Relaxed crystal structures

SnBrF (Pnma), relaxed in r2SCAN:
{"group": "Pnma", "cell": {"a": 6.343, "b": 4.379, "c": 11.07}, "sites": [["Sn", "4c", 0.2948, 0.25, 0.0782], ["F", "4c", 0.5978, 0.25, 0.9769], ["Br", "4c", 0.1054, 0.25, 0.8616]]}

SnBrF (Pna21), relaxed in r2SCAN:
{"group": "Pna2_1", "cell": {"a": 6.318, "b": 11.029, "c": 4.443}, "sites": [["Sn", "4a", 0.294, 0.0789, 0.264], ["F", "4a", 0.597, 0.9778, 0.2189], ["Br", "4a", 0.1035, 0.8616, 0.228]]}

SnBrF (Pnma), relaxed in B3LYP:
{"group": "Pnma", "cell": {"a": 6.103, "b": 5.756, "c": 19.36}, "sites": [["Sn", "4c", 0.2269, 0.25, 0.0421], ["Br", "4c", 0.4531, 0.25, 0.9235], ["F", "4a", 0, 0, 0]]}

SnBrF (Pnma), relaxed in r2SCAN:
{"group": "Pnma", "cell": {"a": 6, "b": 5.533, "c": 9.861}, "sites": [["Sn", "4c", 0.2214, 0.25, 0.094], ["Br", "4c", 0.4638, 0.25, 0.8666], ["F", "4a", 0, 0, 0]]}

SnBrF (P212121), relaxed in r2SCAN:
{"group": "P2_12_12_1", "cell": {"a": 6.311, "b": 4.466, "c": 10.998}, "sites": [["Sn", "4a", 0.2938, 0.2907, 0.3294], ["F", "4a", 0.5969, 0.238, 0.2283], ["Br", "4a", 0.1032, 0.2464, 0.1116]]}

SnBrF (P21), relaxed in r2SCAN:
{"group": "P2_1", "cell": {"a": 6.243, "b": 4.466, "c": 7.092, "beta": 122.11}, "sites": [["Sn", "2a", 0.3768, 0.264, 0.1416], ["F", "2a", 0.5716, 0.2167, 0.9572], ["Br", "2a", 0.9512, 0.2243, 0.7429]]}

SnBrF (P21/c), relaxed in r2SCAN:
{"group": "P2_1/c", "cell": {"a": 12.679, "b": 4.468, "c": 12.645, "beta": 119.82}, "sites": [["Sn", "4e", 0.0794, 0.2941, 0.1867], ["F", "4e", 0.977, 0.2413, 0.2865], ["Br", "4e", 0.8615, 0.2629, 0.9822], ["Sn", "4e", 0.4205, 0.2986, 0.6076], ["F", "4e", 0.5225, 0.2457, 0.8094], ["Br", "4e", 0.6382, 0.2597, 0.6205]]}

GeBrCl (R3m), relaxed in r2SCAN:
{"group": "R3m", "cell": {"a": 3.965, "c": 19.064}, "sites": [["Ge", "3a", 0, 0, 0], ["Cl", "3a", 0, 0, 0.258], ["Br", "3a", 0, 0, 0.7522]]}

GeBr2 (R-3m), relaxed in r2SCAN:
{"group": "R-3m", "cell": {"a": 4.026, "c": 19.826}, "sites": [["Ge", "3a", 0, 0, 0], ["Br", "6c", 0, 0, 0.2524]]}

ThNBr (P4/nmm), relaxed in revTPSS:
{"group": "P4/nmm", "origin": 2, "cell": {"a": 4.099, "c": 7.569}, "sites": [["Th", "2c", 0.25, 0.25, 0.1513], ["N", "2a", 0.75, 0.25, 0], ["Br", "2c", 0.25, 0.25, 0.6341]]}

PbBrF (Pnma), relaxed in revTPSS:
{"group": "Pnma", "cell": {"a": 7.381, "b": 4.145, "c": 9.18}, "sites": [["Pb", "4c", 0.3001, 0.25, 0.0918], ["F", "4c", 0.6191, 0.25, 0.0376], ["Br", "4c", 0.0356, 0.25, 0.823]]}

GeBrF (Pna21), relaxed in r2SCAN:
{"group": "Pna2_1", "cell": {"a": 6.027, "b": 10.69, "c": 4.632}, "sites": [["Ge", "4a", 0.2904, 0.0641, 0.25], ["F", "4a", 0.5893, 0.988, 0.1147], ["Br", "4a", 0.1033, 0.8621, 0.1738]]}
